Relaxed structures from a DFT study of interstitial H near the interface of SiO2 on the polar faces of 4H-SiC

They can include metastable forms and reference structures, such as a clean host or a free molecule. Learned potentials proposed many of the starting structures, and made any amorphous part.

A periodic cell (C91H9O63Si120, charge -1), relaxed in r2SCAN:
283
Lattice="11.0972 0 0 -0.4268 11.089 0 -0.8096 0.6209 25.9901" pbc="T T T"
C 4.034 4.629 0.504
C 3.15 7.625 0.627
C 7.941 1.039 0.739
C 4.91 1.631 0.657
C 0.949 5.298 0.726
C 6.135 6.858 0.698
C 8.257 9.02 0.71
C 10.83 0.106 0.773
C 1.864 2.379 0.765
C 9.992 3.048 0.792
C 7.012 3.888 0.776
C 9.166 6.066 0.813
C 0.165 8.288 0.807
C 5.282 9.815 0.791
C 2.298 10.56 0.764
Si 3.604 2.897 1.236
Si 2.733 5.851 1.166
Si 6.576 2.173 1.348
Si 5.713 5.126 1.286
Si 4.857 8.083 1.331
Si 1.878 8.818 1.343
Si 7.015 10.318 1.269
Si 1.438 0.659 1.382
Si 0.584 3.577 1.384
Si 8.719 4.316 1.386
Si -0.244 6.583 1.434
Si 7.832 7.316 1.351
Si 9.964 9.496 1.381
Si 4.013 11.042 1.367
Si 9.615 1.363 1.496
C 2.735 5.845 3.127
C 6.58 2.153 3.238
C 3.604 2.9 3.168
C 5.712 5.112 3.194
C 7.86 7.319 3.236
C 4.863 8.073 3.219
C 1.891 8.807 3.235
C 7.02 10.313 3.194
C 4.02 11.038 3.248
C 1.454 0.67 3.265
C 9.587 1.389 3.334
C 0.604 3.611 3.266
C 8.72 4.359 3.263
C -0.235 6.573 3.291
C 9.986 9.521 3.264
Si 5.295 3.389 3.844
Si 2.326 4.128 3.824
Si 4.434 6.342 3.824
Si 6.578 8.573 3.838
Si 6.158 0.431 3.864
Si 3.171 1.181 3.861
Si 0.196 1.898 3.924
Si 8.285 2.635 3.892
Si 10.431 4.846 3.893
Si 7.423 5.595 3.855
Si 1.484 7.074 3.853
Si 9.568 7.805 3.891
Si 3.593 9.308 3.868
Si 0.605 10.028 3.884
Si 8.712 10.752 3.901
C 5.304 3.387 5.747
C 2.334 4.132 5.738
C 7.432 5.601 5.749
C 4.445 6.349 5.732
C 6.581 8.571 5.74
C 6.161 0.423 5.758
C 3.175 1.179 5.765
C 0.192 1.903 5.799
C 8.288 2.638 5.774
C 10.434 4.856 5.773
C 1.485 7.079 5.751
C 9.575 7.812 5.774
C 3.599 9.31 5.765
C 0.613 10.035 5.78
C 8.715 10.76 5.784
Si 1.474 0.675 6.412
Si 9.571 1.402 6.393
Si 6.577 2.145 6.385
Si 3.605 2.9 6.394
Si 0.632 3.635 6.388
Si 8.719 4.368 6.379
Si 5.721 5.118 6.367
Si 2.755 5.851 6.389
Si -0.224 6.585 6.378
Si 7.856 7.334 6.369
Si 4.876 8.073 6.378
Si 1.9 8.805 6.397
Si 10.002 9.538 6.406
Si 7.007 10.284 6.403
Si 4.029 11.033 6.398
C 7.858 7.344 8.245
C 1.477 0.681 8.301
C 9.574 1.403 8.265
C 6.577 2.139 8.268
C 3.611 2.897 8.293
C 0.641 3.64 8.265
C 8.727 4.369 8.255
C 5.723 5.123 8.251
C 2.756 5.854 8.287
C -0.215 6.594 8.254
C 4.883 8.076 8.274
C 1.904 8.809 8.288
C 10.008 9.547 8.29
C 7.011 10.291 8.294
C 4.032 11.033 8.294
Si 6.99 3.871 8.849
Si 9.16 6.127 8.838
Si 7.872 0.931 8.928
Si 1.908 2.414 8.937
Si 10.037 3.119 8.862
Si 4.031 4.621 8.93
Si 1.05 5.36 8.922
Si 6.161 6.844 8.9
Si 3.186 7.579 8.93
Si 0.196 8.314 8.915
Si 8.294 9.059 8.915
Si 5.306 9.797 8.935
Si 2.331 10.535 8.93
Si -0.666 11.279 8.921
Si 4.88 1.664 8.953
C 10.053 3.112 10.72
C 6.986 3.865 10.697
C 9.164 6.137 10.684
C 7.88 0.94 10.836
C 1.91 2.426 10.84
C 4.038 4.625 10.836
C 1.053 5.361 10.829
C 6.167 6.846 10.796
C 3.193 7.584 10.836
C 0.196 8.312 10.805
C 8.298 9.062 10.808
C 5.312 9.801 10.839
C 2.333 10.539 10.818
C -0.665 11.291 10.81
C 4.882 1.666 10.882
Si 8.734 4.371 11.117
Si 1.478 0.691 11.427
Si 5.773 5.109 11.407
Si -0.255 6.578 11.416
Si 7.884 7.316 11.405
Si 1.899 8.818 11.445
Si 10.018 9.561 11.415
Si 9.59 1.444 11.471
Si 6.609 2.182 11.471
Si 3.603 2.917 11.522
Si 0.607 3.641 11.473
Si 2.765 5.86 11.475
Si 4.903 8.078 11.482
Si 7.024 10.297 11.458
Si 4.028 11.015 11.508
C 8.744 4.358 12.838
C 1.489 0.697 13.274
C 5.82 5.1 13.282
C -0.28 6.554 13.316
C 7.906 7.289 13.297
C 1.882 8.819 13.321
C 10.024 9.58 13.283
C 7.03 10.299 13.342
C 9.594 1.474 13.442
C 6.627 2.199 13.396
C 0.572 3.651 13.417
C 2.787 5.878 13.378
C 4.924 8.074 13.42
C 4.033 10.999 13.434
C 3.589 2.94 13.482
Si 7.643 5.454 13.818
Si 8.363 2.901 13.906
Si 10.198 4.81 13.873
Si 4.559 6.318 13.942
Si 1.426 7.092 13.923
Si 9.601 7.836 13.865
Si 0.624 10.076 13.92
Si 8.738 10.801 13.942
Si 6.188 0.454 14.004
Si 3.171 1.165 13.995
Si 0.242 1.899 14.009
Si 5.357 3.433 13.987
Si 6.669 8.546 13.978
Si 2.251 4.214 14.072
Si 3.563 9.232 14.067
C 8.721 4.426 15.164
H 1.267 7.157 15.371
O 9.544 7.971 15.494
O 6.136 0.481 15.613
O 2.972 1.044 15.621
O 0.473 1.717 15.639
O 5.531 3.658 15.612
O 4.799 6.19 15.566
O 7 8.582 15.607
O 0.663 10.264 15.562
O 8.744 10.545 15.579
O 2.004 4.499 15.685
O 3.334 8.935 15.677
H 8.697 4.437 16.25
Si 8.492 9.029 16.152
Si 1.525 0.607 16.261
Si 5.205 4.947 16.545
H 9.689 0.816 17.052
Si 2.413 5.126 17.142
O 2.447 6.748 17.129
Si 3.089 8.246 17.149
Si 6.384 0.764 17.191
O 7.619 1.741 17.378
O 3.905 4.585 17.424
O 6.289 5.355 17.654
O 8.78 9.005 17.711
O 10.007 1.274 17.837
O 5.026 1.431 17.801
O 4.553 8.182 17.818
O 6.163 10.358 17.823
O 1.699 0.444 17.851
O 2.092 9.113 18.082
O 8.628 3.831 18.288
O 1.545 4.542 18.372
Si 8.814 2.162 18.547
O 9.025 6.509 18.583
Si 5.63 9.066 18.631
Si 8.436 7.979 18.917
O 6.821 8.046 19.034
Si 1.506 10.351 18.958
Si 4.711 2.223 19.177
O 3.163 2.643 19.256
Si 5.992 5.062 19.265
Si 8.789 5.063 19.317
O 5.639 3.498 19.422
H 9.899 2.589 19.595
Si 2.01 3.666 19.687
O 0.099 10.043 19.68
O 7.997 1.404 19.819
H 4.928 5.916 19.786
O 4.928 9.591 19.976
O 7.365 5.291 20.086
O 2.559 10.677 20.166
O 0.796 2.806 20.282
O 9.105 8.549 20.259
O 5.025 1.187 20.372
O 9.94 4.789 20.409
Si 4.106 10.776 20.678
Si -1.001 9.696 20.815
O 2.489 4.676 20.893
Si -0.531 3.412 21.054
Si 8.618 1.151 21.281
O 9.209 10.954 21.298
O 9.501 2.421 21.805
O 1.039 6.677 21.761
Si 1.569 5.178 22.143
O -0.23 9.028 22.085
O 4.516 10.626 22.244
O 7.346 0.893 22.29
O 0.324 4.157 22.343
Si 0.187 7.626 22.746
Si 5.603 11.493 23.094
O 9.949 6.8 23.205
O 2.425 5.416 23.529
O 5.181 1.53 23.858
O 8.784 4.474 24.125
O 1.129 7.908 24.051
O 4.13 3.697 24.246
O 5.009 6 24.296
O 3.918 8.21 24.273
O 6.66 8.229 24.286
O 2.361 10.125 24.341
O 8.68 10.377 24.347
O -0.027 11.229 24.346
O 2.586 1.6 24.387
O 9.762 2.043 24.356
O 6.118 10.629 24.355
Si 9.572 5.879 24.466
Si 3.618 5.16 24.588
Si 4.052 2.2 24.76
Si 5.288 7.512 24.814
Si 2.417 8.567 24.762
Si 7.295 9.657 24.846
Si 1.472 11.327 24.908
Si 9.607 11.628 24.893
Si 8.775 3.128 25.048
O 7.422 2.143 25.332
O -0.117 5.649 25.29
O 8.552 6.788 25.36
H 0.973 3.012 25.659
H 6.23 4.494 25.671
H -0.663 8.863 25.701
H 4.439 10.449 25.689

A periodic cell (C91H9O63Si120, charge -1), relaxed in r2SCAN:
283
Lattice="11.0972 0 0 -0.4268 11.089 0 -0.8096 0.6209 25.9901" pbc="T T T"
C 4.052 4.626 0.477
C 4.928 1.623 0.645
C 3.168 7.618 0.616
C 7.959 1.032 0.728
C 0.969 5.293 0.722
C 6.155 6.853 0.689
C 8.275 9.016 0.698
C 10.848 0.1 0.764
C 1.88 2.373 0.752
C 10.009 3.043 0.785
C 7.03 3.881 0.766
C 9.184 6.058 0.806
C 0.182 8.28 0.796
C 5.299 9.808 0.78
C 2.315 10.553 0.753
Si 3.622 2.893 1.218
Si 2.753 5.844 1.155
Si 6.592 2.166 1.337
Si 5.729 5.119 1.271
Si 7.851 7.31 1.342
Si 4.875 8.075 1.321
Si 1.895 8.81 1.332
Si 7.031 10.312 1.26
Si 1.456 0.653 1.373
Si 0.602 3.572 1.376
Si 8.735 4.31 1.379
Si -0.227 6.577 1.427
Si 9.981 9.489 1.372
Si 4.03 11.035 1.357
Si 9.631 1.356 1.488
C 2.75 5.837 3.117
C 6.594 2.145 3.227
C 3.618 2.893 3.153
C 5.725 5.105 3.181
C 7.874 7.312 3.227
C 4.877 8.065 3.208
C 1.905 8.799 3.224
C 7.034 10.306 3.184
C 4.033 11.03 3.237
C 1.468 0.663 3.255
C 9.601 1.382 3.325
C 0.618 3.603 3.257
C 8.734 4.351 3.255
C -0.221 6.566 3.282
C 9.999 9.513 3.254
Si 3.184 1.175 3.85
Si 5.308 3.382 3.832
Si 2.34 4.121 3.813
Si 7.435 5.588 3.845
Si 4.448 6.334 3.814
Si 1.497 7.066 3.844
Si 6.591 8.565 3.828
Si 6.171 0.424 3.854
Si 0.209 1.89 3.915
Si 8.297 2.627 3.883
Si 10.444 4.839 3.885
Si 9.581 7.797 3.882
Si 3.606 9.301 3.858
Si 0.619 10.02 3.874
Si 8.726 10.745 3.892
C 6.171 0.415 5.748
C 5.314 3.378 5.736
C 2.344 4.123 5.728
C 7.441 5.593 5.739
C 4.455 6.34 5.721
C 1.495 7.071 5.741
C 6.591 8.563 5.73
C 3.185 1.171 5.754
C 0.201 1.895 5.79
C 8.298 2.629 5.764
C 10.443 4.847 5.764
C 9.585 7.804 5.765
C 3.609 9.301 5.754
C 0.623 10.027 5.769
C 8.725 10.752 5.774
Si 1.483 0.667 6.401
Si 9.58 1.394 6.384
Si 6.587 2.136 6.375
Si 3.614 2.892 6.383
Si 0.641 3.627 6.379
Si 8.728 4.359 6.37
Si 5.73 5.109 6.358
Si 2.764 5.842 6.379
Si -0.215 6.576 6.369
Si 7.865 7.325 6.36
Si 4.886 8.065 6.368
Si 1.909 8.796 6.387
Si 10.012 9.529 6.397
Si 7.016 10.276 6.393
Si 4.038 11.025 6.387
C 8.733 4.36 8.246
C 5.729 5.114 8.242
C -0.21 6.584 8.245
C 7.864 7.334 8.235
C 1.482 0.673 8.289
C 9.579 1.394 8.256
C 6.584 2.13 8.257
C 3.616 2.889 8.282
C 0.647 3.631 8.256
C 2.762 5.844 8.277
C 4.889 8.066 8.263
C 1.91 8.799 8.277
C 10.014 9.537 8.28
C 7.017 10.282 8.284
C 4.038 11.024 8.283
Si 6.996 3.861 8.841
Si 9.165 6.117 8.83
Si 7.877 0.921 8.919
Si 4.885 1.656 8.942
Si 1.913 2.405 8.927
Si 10.042 3.11 8.854
Si 4.035 4.612 8.922
Si 1.056 5.35 8.914
Si 6.167 6.834 8.892
Si 3.191 7.568 8.92
Si 0.201 8.304 8.904
Si 8.299 9.049 8.907
Si 5.312 9.787 8.925
Si 2.336 10.526 8.917
Si -0.661 11.269 8.911
C 10.055 3.101 10.714
C 6.989 3.854 10.69
C 9.165 6.125 10.677
C 7.881 0.928 10.827
C 1.911 2.417 10.83
C 4.04 4.616 10.828
C 1.056 5.35 10.821
C 6.169 6.835 10.787
C 3.196 7.573 10.824
C 0.198 8.302 10.792
C 8.299 9.051 10.8
C 5.314 9.791 10.828
C 2.334 10.531 10.802
C -0.664 11.28 10.799
C 4.883 1.66 10.87
Si 8.736 4.36 11.113
Si 1.478 0.681 11.414
Si 5.774 5.098 11.398
Si -0.254 6.567 11.405
Si 7.885 7.305 11.398
Si 1.902 8.808 11.427
Si 10.018 9.55 11.405
Si 9.591 1.432 11.464
Si 6.61 2.171 11.462
Si 3.601 2.909 11.515
Si 0.608 3.63 11.468
Si 2.767 5.85 11.47
Si 4.905 8.067 11.473
Si 7.024 10.286 11.452
Si 4.028 11.009 11.488
C 8.742 4.346 12.836
C 1.485 0.685 13.26
C 5.818 5.086 13.273
C -0.282 6.542 13.301
C 7.904 7.278 13.292
C 1.885 8.81 13.298
C 10.021 9.566 13.271
C 7.026 10.288 13.339
C 9.59 1.459 13.434
C 6.625 2.186 13.391
C 0.569 3.637 13.412
C 2.785 5.87 13.375
C 4.923 8.065 13.412
C 4.03 10.997 13.405
C 3.582 2.932 13.477
Si 7.639 5.444 13.813
Si 8.364 2.886 13.899
Si 10.2 4.799 13.865
Si 4.561 6.307 13.937
Si 1.422 7.088 13.908
Si 9.6 7.823 13.857
Si 0.623 10.06 13.896
Si 8.737 10.786 13.947
Si 6.178 0.441 13.988
Si 3.164 1.155 13.981
Si 0.236 1.883 14.003
Si 5.35 3.42 13.977
Si 6.667 8.535 13.978
Si 3.565 9.24 14.036
Si 2.24 4.211 14.081
C 8.723 4.415 15.161
H 1.232 7.182 15.348
O 9.542 7.948 15.487
O 0.662 10.229 15.535
O 6.088 0.459 15.603
O 2.962 1.019 15.606
O 0.459 1.684 15.63
O 5.519 3.629 15.604
O 4.832 6.171 15.554
O 6.996 8.567 15.608
O 8.739 10.518 15.573
O 1.97 4.515 15.684
O 3.352 9.022 15.654
Si 8.495 9.011 16.149
Si 1.515 0.571 16.236
H 8.707 4.447 16.247
Si 5.174 4.915 16.537
O 2.516 6.802 16.975
Si 2.383 5.197 17.132
Si 3.119 8.285 17.1
Si 6.267 0.765 17.175
O 7.527 1.761 17.334
O 3.858 4.572 17.396
O 6.263 5.285 17.665
O 8.774 8.95 17.713
O 4.933 1.46 17.779
O 4.586 8.209 17.758
O 1.234 11.458 17.823
O 6.129 10.412 17.878
O 10.05 1.545 17.987
O 2.122 9.086 18.091
H -0.214 2.045 18.159
H 1.097 2.708 18.206
Si 8.648 2.159 18.437
O 1.513 4.885 18.427
O 8.734 3.786 18.58
Si 5.608 9.078 18.64
O 8.968 6.489 18.748
Si 1.495 10.309 18.95
Si 8.406 7.994 18.964
O 6.795 8.068 19.057
Si 4.564 2.213 19.189
Si 5.858 5.032 19.261
O 3.037 2.586 19.369
Si 1.644 3.495 19.403
O 5.541 3.463 19.418
Si 8.681 5.092 19.542
H 4.778 5.902 19.718
O 0.077 10.012 19.66
O 8.123 1.459 19.814
O 4.864 9.544 19.981
O 7.19 5.28 20.147
O 2.515 10.656 20.179
O 5.013 1.138 20.317
O 0.337 2.929 20.299
O 9.038 8.63 20.295
Si 4.067 10.752 20.674
O 2.243 4.473 20.8
O 9.714 4.895 20.755
Si -0.992 9.715 20.834
Si 8.641 1.168 21.308
O 9.285 11.025 21.334
Si -0.615 3.608 21.395
O 1.048 6.659 21.732
O 9.375 2.512 21.84
Si 1.611 5.154 22.087
O -0.212 9.018 22.077
O 7.329 0.849 22.228
O 4.493 10.618 22.238
O 0.316 4.24 22.587
Si 0.217 7.609 22.728
Si 5.597 11.471 23.073
O 9.968 6.812 23.208
O 2.538 5.436 23.427
O 5.204 1.522 23.845
O 1.165 7.889 24.028
O 8.817 4.467 24.113
O 4.163 3.687 24.24
O 9.787 2.038 24.346
O 5.066 5.99 24.289
O 3.947 8.196 24.266
O 6.691 8.223 24.277
O 2.381 10.114 24.332
O 8.697 10.38 24.334
O 6.135 10.617 24.329
O -0.007 11.223 24.337
O 2.608 1.59 24.374
Si 3.662 5.16 24.548
Si 9.605 5.875 24.459
Si 4.073 2.191 24.749
Si 2.443 8.554 24.75
Si 5.321 7.504 24.807
Si 7.314 9.654 24.834
Si 1.494 11.316 24.899
Si 9.63 11.621 24.889
Si 8.798 3.123 25.044
O 7.447 2.134 25.32
O -0.087 5.648 25.286
O 8.572 6.771 25.354
H 0.985 3.008 25.647
H 6.25 4.486 25.661
H -0.648 8.853 25.691
H 4.456 10.442 25.678

A periodic cell (C91H9O63Si120, charge +1), relaxed in r2SCAN:
283
Lattice="11.0972 0 0 -0.4268 11.089 0 -0.8096 0.6209 25.9901" pbc="T T T"
C 4.058 4.631 0.497
C 4.923 1.632 0.645
C 3.168 7.622 0.616
C 10.845 0.11 0.747
C 7.955 1.037 0.725
C 0.972 5.298 0.719
C 6.156 6.859 0.69
C 8.273 9.023 0.693
C 2.311 10.556 0.748
C 1.882 2.379 0.751
C 10.011 3.049 0.767
C 7.03 3.886 0.766
C 9.18 6.061 0.807
C 0.18 8.285 0.79
C 5.298 9.813 0.777
Si 3.62 2.895 1.234
Si 2.752 5.851 1.166
Si 6.592 2.172 1.341
Si 5.738 5.127 1.29
Si 7.851 7.317 1.346
Si 4.875 8.082 1.328
Si 1.892 8.814 1.336
Si 7.029 10.317 1.265
Si 1.455 0.659 1.371
Si 0.603 3.576 1.376
Si 8.733 4.313 1.384
Si -0.228 6.582 1.427
Si 9.981 9.496 1.369
Si 4.027 11.038 1.359
Si 9.627 1.363 1.485
C 2.75 5.841 3.117
C 1.466 0.666 3.25
C 6.593 2.148 3.226
C 3.618 2.897 3.157
C 5.727 5.109 3.187
C 7.875 7.316 3.226
C 4.877 8.069 3.209
C 1.904 8.803 3.222
C 9.999 9.52 3.248
C 7.033 10.309 3.183
C 4.032 11.034 3.234
C 9.601 1.387 3.319
C 0.617 3.607 3.252
C 8.735 4.353 3.254
C -0.223 6.57 3.278
Si 5.309 3.384 3.837
Si 2.339 4.124 3.815
Si 7.438 5.592 3.848
Si 4.448 6.339 3.818
Si 1.496 7.07 3.844
Si 6.591 8.569 3.83
Si 6.169 0.427 3.854
Si 3.183 1.176 3.851
Si 0.209 1.894 3.913
Si 8.297 2.63 3.884
Si 10.444 4.842 3.885
Si 9.581 7.803 3.881
Si 3.605 9.304 3.859
Si 0.618 10.024 3.873
Si 8.726 10.749 3.89
C 6.171 0.417 5.747
C 5.314 3.38 5.737
C 2.344 4.125 5.727
C 7.443 5.595 5.74
C 4.455 6.342 5.722
C 1.494 7.073 5.74
C 6.591 8.565 5.73
C 3.185 1.172 5.754
C 0.202 1.897 5.787
C 8.298 2.631 5.764
C 10.444 4.849 5.763
C 9.586 7.807 5.763
C 3.609 9.303 5.754
C 0.623 10.029 5.768
C 8.726 10.755 5.772
Si 1.483 0.669 6.399
Si 9.581 1.395 6.382
Si 6.587 2.138 6.373
Si 3.614 2.893 6.381
Si 0.641 3.629 6.377
Si 8.729 4.361 6.369
Si 5.731 5.111 6.357
Si 2.764 5.844 6.377
Si -0.215 6.579 6.367
Si 7.866 7.327 6.359
Si 4.886 8.067 6.367
Si 1.909 8.798 6.385
Si 10.012 9.532 6.394
Si 7.017 10.278 6.39
Si 4.038 11.026 6.385
C 8.734 4.361 8.247
C 5.73 5.114 8.242
C -0.209 6.585 8.245
C 7.866 7.335 8.236
C 1.483 0.673 8.29
C 9.581 1.394 8.256
C 6.585 2.13 8.258
C 3.617 2.889 8.283
C 0.648 3.631 8.257
C 2.763 5.845 8.277
C 4.891 8.067 8.264
C 1.911 8.8 8.277
C 10.015 9.539 8.28
C 7.018 10.283 8.284
C 4.039 11.024 8.284
Si 10.043 3.11 8.849
Si 6.997 3.862 8.837
Si 9.166 6.118 8.826
Si 7.878 0.921 8.913
Si 4.887 1.655 8.936
Si 1.914 2.404 8.922
Si 4.038 4.612 8.915
Si 1.056 5.35 8.908
Si 6.168 6.834 8.887
Si 3.192 7.569 8.913
Si 0.202 8.305 8.9
Si 8.301 9.049 8.902
Si 5.313 9.788 8.92
Si 2.336 10.527 8.914
Si -0.659 11.269 8.908
C 10.055 3.1 10.713
C 6.99 3.855 10.691
C 9.167 6.125 10.678
C 7.883 0.927 10.827
C 1.913 2.414 10.833
C 4.044 4.614 10.828
C 1.057 5.348 10.82
C 6.171 6.834 10.789
C 3.198 7.573 10.822
C 0.199 8.301 10.794
C 8.302 9.05 10.8
C 5.316 9.789 10.83
C 2.334 10.53 10.807
C -0.661 11.279 10.804
C 4.886 1.656 10.87
Si 8.738 4.36 11.107
Si 1.48 0.68 11.415
Si 5.776 5.098 11.395
Si -0.252 6.567 11.399
Si 7.887 7.305 11.392
Si 1.902 8.804 11.419
Si 10.019 9.548 11.401
Si 7.028 10.284 11.442
Si 9.592 1.431 11.453
Si 6.612 2.171 11.451
Si 3.607 2.905 11.501
Si 0.608 3.627 11.454
Si 2.77 5.849 11.453
Si 4.907 8.065 11.463
Si 4.029 11.005 11.482
C 8.745 4.346 12.833
C 1.487 0.683 13.278
C 5.821 5.087 13.283
C -0.278 6.54 13.306
C 7.907 7.278 13.295
C 1.886 8.803 13.298
C 10.022 9.563 13.277
C 7.031 10.285 13.337
C 9.59 1.459 13.434
C 6.627 2.185 13.39
C 0.571 3.632 13.411
C 2.79 5.865 13.364
C 4.925 8.06 13.414
C 4.031 10.99 13.416
C 3.591 2.925 13.476
Si 7.644 5.445 13.808
Si 8.366 2.885 13.888
Si 10.203 4.799 13.858
Si 4.559 6.305 13.929
Si 1.427 7.079 13.897
Si 9.603 7.819 13.857
Si 0.625 10.049 13.889
Si 8.74 10.787 13.937
Si 6.186 0.437 13.962
Si 3.172 1.153 13.98
Si 0.228 1.883 13.998
Si 5.357 3.419 13.972
Si 2.253 4.199 14.03
Si 6.667 8.533 13.968
Si 3.564 9.225 14.028
C 8.727 4.413 15.158
H 1.268 7.155 15.345
O 9.543 7.948 15.496
O 0.674 10.214 15.544
O 6.11 0.461 15.59
O 2.968 1.028 15.627
O 5.525 3.632 15.616
O 4.784 6.17 15.572
O 6.989 8.574 15.612
O 8.747 10.529 15.581
O 0.425 1.672 15.655
O 2.005 4.489 15.656
O 3.335 8.962 15.655
Si 8.49 9.012 16.129
Si 1.514 0.565 16.2
H 8.711 4.453 16.244
Si 5.191 4.922 16.532
Si 6.326 0.747 17.138
Si 2.409 5.161 17.066
O 2.431 6.771 17.113
Si 3.075 8.266 17.099
O 7.694 1.643 17.287
O 3.878 4.59 17.433
O 6.267 5.278 17.69
O 8.754 8.988 17.71
O 1.538 0.433 17.831
O 5.068 1.575 17.757
O 4.528 8.189 17.793
O 6.091 10.409 17.884
H -0.537 0.963 18.113
O 2.08 9.137 18.05
O 1.495 4.596 18.301
O 10.214 1.818 18.4
Si 8.589 2.172 18.5
O 8.669 3.779 18.593
Si 5.565 9.072 18.64
O 8.939 6.492 18.69
Si 8.378 8.004 18.93
Si 1.457 10.333 18.931
O 6.769 8.072 19.048
Si 4.604 2.247 19.156
O 3.003 2.586 19.225
H -0.053 2.453 19.306
Si 5.851 5.1 19.285
O 5.443 3.554 19.522
Si 8.659 5.125 19.509
Si 1.957 3.739 19.584
O 0.025 10.063 19.642
H 4.809 6.017 19.731
O 8.029 1.432 19.82
O 4.829 9.563 19.978
O 0.485 3 20.082
O 7.201 5.295 20.172
O 2.48 10.694 20.154
O 4.95 1.168 20.29
O 9.043 8.575 20.274
O 9.792 4.892 20.647
Si 4.035 10.771 20.674
Si 10.078 9.677 20.825
O 2.417 4.612 20.862
Si 8.605 1.129 21.307
Si -0.576 3.631 21.323
O 9.219 10.977 21.287
O 9.516 2.449 21.651
O 1.033 6.664 21.734
O -0.219 9.012 22.057
Si 1.664 5.241 22.174
O 4.488 10.671 22.223
O 7.321 0.925 22.256
O 0.448 4.15 22.446
Si 0.199 7.622 22.756
Si 5.582 11.503 23.102
O 9.97 6.778 23.189
O 2.536 5.494 23.492
O 5.195 1.559 23.85
O 1.165 7.899 24.021
O 8.859 4.444 24.065
O 4.098 3.693 24.213
O 9.754 2.022 24.28
O 5.074 5.987 24.297
O 3.94 8.184 24.256
O 6.682 8.233 24.267
O 2.374 10.113 24.318
O 8.689 10.379 24.311
O 6.132 10.622 24.315
O -0.012 11.228 24.316
O 2.601 1.583 24.359
Si 9.587 5.871 24.473
Si 3.683 5.169 24.615
Si 4.05 2.204 24.764
Si 5.322 7.508 24.816
Si 2.448 8.561 24.763
Si 7.311 9.658 24.837
Si 1.486 11.314 24.9
Si 9.623 11.621 24.879
Si 8.798 3.114 25.036
O 7.447 2.131 25.311
O -0.09 5.671 25.272
O 8.533 6.743 25.343
H 0.994 3.011 25.646
H 6.254 4.495 25.662
H -0.649 8.861 25.684
H 4.452 10.444 25.675
